Relaxed structures from a DFT study of a free-standing (111) film of 8 cation layers cut from cubic (Fm-3m) HfO2; bare

They can include metastable forms, forms that only their symmetry keeps from distorting, and reference structures, such as a clean host or a free molecule. Many lattices were held, and may come from another functional. Learned potentials proposed many of the starting structures, and made any amorphous part.

A film (32 Hf and 64 O atoms), relaxed in r2SCAN+rVV10:
96
Lattice="7.1274 0 0 3.5637 6.1725 0 0 0 36.3" pbc="T T F"
O 2.088 1.189 6.976
O 7.435 4.274 6.977
O 5.447 1.065 7.151
O 3.664 4.152 7.15
Hf 3.726 2.129 7.819
Hf 9.072 5.215 7.818
Hf 7.334 2.151 7.881
Hf 5.552 5.237 7.881
O 0.339 0.172 8.5
O 5.682 3.259 8.498
O 3.624 0.017 8.695
O 1.845 3.102 8.697
O 3.87 2.211 9.892
O 9.213 5.3 9.89
O 7.152 2.05 10.108
O 5.373 5.135 10.11
Hf 0.156 0.067 10.742
Hf 5.501 3.153 10.742
Hf 3.722 0.069 10.754
Hf 1.94 3.156 10.753
O 2.079 1.181 11.365
O 7.428 4.265 11.367
O 5.351 1.009 11.614
O 3.566 4.097 11.612
O 0.286 0.139 12.831
O 5.627 3.231 12.83
O 8.872 3.043 13.1
O 7.087 6.128 13.095
Hf 1.895 1.073 13.721
Hf 5.448 1.067 13.687
Hf 3.666 4.153 13.688
Hf 7.24 4.159 13.721
O 3.829 2.186 14.31
O 9.171 5.276 14.309
O 7.057 1.996 14.582
O 5.279 5.083 14.585
O 2.011 1.144 15.786
O 7.361 4.223 15.787
O 5.242 0.947 16.065
O 3.455 4.031 16.057
Hf 7.166 2.058 16.647
Hf 5.385 5.144 16.646
Hf 3.622 2.069 16.685
Hf 8.967 5.156 16.686
O 0.206 0.093 17.269
O 5.548 3.185 17.269
O 6.99 6.072 17.546
O 8.776 2.987 17.551
O 3.736 2.128 18.748
O 9.075 5.225 18.748
O 6.954 1.935 19.022
O 5.178 5.025 19.031
Hf 8.885 3.049 19.61
Hf 5.34 3.061 19.649
Hf 3.559 6.147 19.649
Hf 7.103 6.136 19.612
O 1.92 1.09 20.235
O 7.27 4.17 20.235
O 5.15 0.895 20.513
O 3.364 3.978 20.507
O 0.106 0.03 21.712
O 5.444 3.131 21.712
O 8.684 2.933 21.993
O 6.894 6.015 21.98
Hf 1.713 0.966 22.608
Hf 5.266 0.96 22.575
Hf 3.485 4.047 22.576
Hf 7.059 4.052 22.608
O 3.639 2.073 23.199
O 8.98 5.168 23.199
O 6.875 1.89 23.46
O 5.099 4.98 23.47
O 1.808 1.031 24.683
O 7.163 4.101 24.683
O 5.085 0.857 24.938
O 3.294 3.937 24.923
Hf 3.44 1.964 25.542
Hf 8.786 5.05 25.542
Hf 7.006 1.967 25.553
Hf 5.223 5.053 25.554
O 5.351 3.076 26.187
O 3.575 6.152 26.187
O 8.642 2.907 26.41
O 6.855 5.991 26.399
O 3.542 2.007 27.6
O 8.878 5.109 27.6
O 6.818 1.859 27.79
O 5.047 4.952 27.804
Hf 5.173 2.971 28.415
Hf 10.517 6.058 28.415
Hf 8.78 2.989 28.48
Hf 7.002 6.077 28.475
O 1.713 0.972 29.145
O 7.063 4.05 29.145
O 5.077 0.841 29.324
O 3.292 3.927 29.314

A film (32 Hf and 64 O atoms), relaxed in r2SCAN+rVV10 with its symmetry held:
96
Lattice="7.1274 0 0 3.5637 6.1725 0 0 0 35.9" pbc="T T F"
O 1.782 1.029 7.005
O 5.346 1.029 7.005
O 3.564 4.115 7.005
O 7.127 4.115 7.005
Hf 3.564 2.057 7.791
Hf 7.127 2.057 7.791
Hf 5.346 5.144 7.791
Hf 8.909 5.144 7.791
O 0 0 8.52
O 3.564 0 8.52
O 1.782 3.086 8.52
O 5.346 3.086 8.52
O 3.564 2.057 9.921
O 7.127 2.057 9.921
O 5.346 5.144 9.921
O 8.909 5.144 9.921
Hf 0 0 10.657
Hf 3.564 0 10.657
Hf 1.782 3.086 10.657
Hf 5.346 3.086 10.657
O 1.782 1.029 11.386
O 5.346 1.029 11.386
O 3.564 4.115 11.386
O 7.127 4.115 11.386
O 0 0 12.852
O 3.564 0 12.852
O 1.782 3.086 12.852
O 5.346 3.086 12.852
Hf 1.782 1.029 13.58
Hf 5.346 1.029 13.58
Hf 3.564 4.115 13.58
Hf 7.127 4.115 13.58
O 3.564 2.057 14.31
O 7.127 2.057 14.31
O 5.346 5.144 14.31
O 8.909 5.144 14.31
O 1.782 1.029 15.763
O 5.346 1.029 15.763
O 3.564 4.115 15.763
O 7.127 4.115 15.763
Hf 3.564 2.057 16.493
Hf 7.127 2.057 16.493
Hf 5.346 5.144 16.493
Hf 8.909 5.144 16.493
O 0 0 17.222
O 3.564 0 17.222
O 1.782 3.086 17.222
O 5.346 3.086 17.222
O 3.564 2.057 18.678
O 7.127 2.057 18.678
O 5.346 5.144 18.678
O 8.909 5.144 18.678
Hf 0 0 19.407
Hf 3.564 0 19.407
Hf 1.782 3.086 19.407
Hf 5.346 3.086 19.407
O 1.782 1.029 20.137
O 5.346 1.029 20.137
O 3.564 4.115 20.137
O 7.127 4.115 20.137
O 0 0 21.59
O 3.564 0 21.59
O 1.782 3.086 21.59
O 5.346 3.086 21.59
Hf 1.782 1.029 22.32
Hf 5.346 1.029 22.32
Hf 3.564 4.115 22.32
Hf 7.127 4.115 22.32
O 3.564 2.057 23.048
O 7.127 2.057 23.048
O 5.346 5.144 23.048
O 8.909 5.144 23.048
O 1.782 1.029 24.514
O 5.346 1.029 24.514
O 3.564 4.115 24.514
O 7.127 4.115 24.514
Hf 3.564 2.057 25.243
Hf 7.127 2.057 25.243
Hf 5.346 5.144 25.243
Hf 8.909 5.144 25.243
O 0 0 25.979
O 3.564 0 25.979
O 1.782 3.086 25.979
O 5.346 3.086 25.979
O 3.564 2.057 27.38
O 7.127 2.057 27.38
O 5.346 5.144 27.38
O 8.909 5.144 27.38
Hf 0 0 28.109
Hf 3.564 0 28.109
Hf 1.782 3.086 28.109
Hf 5.346 3.086 28.109
O 1.782 1.029 28.895
O 5.346 1.029 28.895
O 3.564 4.115 28.895
O 7.127 4.115 28.895

A film (32 Hf and 64 O atoms), relaxed in r2SCAN+rVV10:
96
Lattice="7.1274 0 0 3.5637 6.1725 0 0 0 36.4" pbc="T T F"
O 2.078 1.205 7.016
O 7.425 4.291 7.019
O 5.434 1.083 7.193
O 3.65 4.172 7.192
Hf 3.713 2.149 7.861
Hf 7.319 2.174 7.924
Hf 9.059 5.236 7.859
Hf 5.537 5.26 7.923
O 0.327 0.194 8.544
O 5.669 3.279 8.539
O 3.612 0.036 8.739
O 1.834 3.118 8.739
O 3.858 2.231 9.935
O 9.201 5.318 9.931
O 7.137 2.07 10.152
O 5.358 5.154 10.154
Hf 0.142 0.087 10.787
Hf 3.708 0.088 10.797
Hf 1.926 3.175 10.796
Hf 5.487 3.174 10.787
O 2.066 1.199 11.406
O 7.415 4.286 11.412
O 5.337 1.025 11.659
O 3.55 4.117 11.659
O 0.271 0.16 12.877
O 5.613 3.248 12.874
O 8.856 3.058 13.145
O 7.071 6.147 13.142
Hf 5.433 1.084 13.733
Hf 3.65 4.17 13.734
Hf 1.88 1.09 13.767
Hf 7.225 4.176 13.767
O 3.815 2.206 14.359
O 9.156 5.293 14.354
O 7.039 2.015 14.631
O 5.262 5.097 14.631
O 1.994 1.159 15.831
O 7.344 4.243 15.833
O 5.222 0.961 16.113
O 3.437 4.049 16.108
Hf 3.604 2.086 16.735
Hf 7.146 2.074 16.694
Hf 5.365 5.16 16.692
Hf 8.949 5.172 16.736
O 0.188 0.111 17.319
O 5.529 3.2 17.314
O 8.756 3 17.598
O 6.969 6.089 17.597
O 3.716 2.145 18.798
O 9.055 5.238 18.796
O 6.931 1.951 19.074
O 5.155 5.037 19.082
Hf 5.319 3.076 19.702
Hf 8.862 3.064 19.658
Hf 7.08 6.15 19.661
Hf 10.665 6.162 19.702
O 1.897 1.104 20.282
O 7.248 4.186 20.286
O 5.127 0.905 20.565
O 3.338 3.993 20.56
O 0.083 0.044 21.765
O 5.419 3.143 21.763
O 8.657 2.944 22.045
O 6.867 6.028 22.032
Hf 5.24 0.973 22.627
Hf 3.459 4.06 22.629
Hf 1.688 0.98 22.661
Hf 7.034 4.065 22.661
O 8.953 5.18 23.25
O 3.614 2.086 23.253
O 6.846 1.903 23.514
O 5.073 4.989 23.525
O 1.779 1.046 24.735
O 7.137 4.113 24.736
O 5.058 0.867 24.994
O 3.264 3.949 24.977
Hf 3.412 1.976 25.598
Hf 6.979 1.978 25.607
Hf 5.195 5.063 25.608
Hf 8.758 5.062 25.598
O 5.323 3.087 26.241
O 10.677 6.162 26.243
O 8.613 2.919 26.469
O 6.823 6.005 26.454
O 3.513 2.02 27.656
O 8.846 5.126 27.655
O 6.787 1.868 27.844
O 5.02 4.961 27.863
Hf 5.147 2.976 28.471
Hf 8.749 3 28.538
Hf 6.973 6.089 28.531
Hf 10.492 6.064 28.471
O 1.683 0.984 29.202
O 7.036 4.06 29.203
O 5.044 0.858 29.384
O 3.258 3.944 29.37
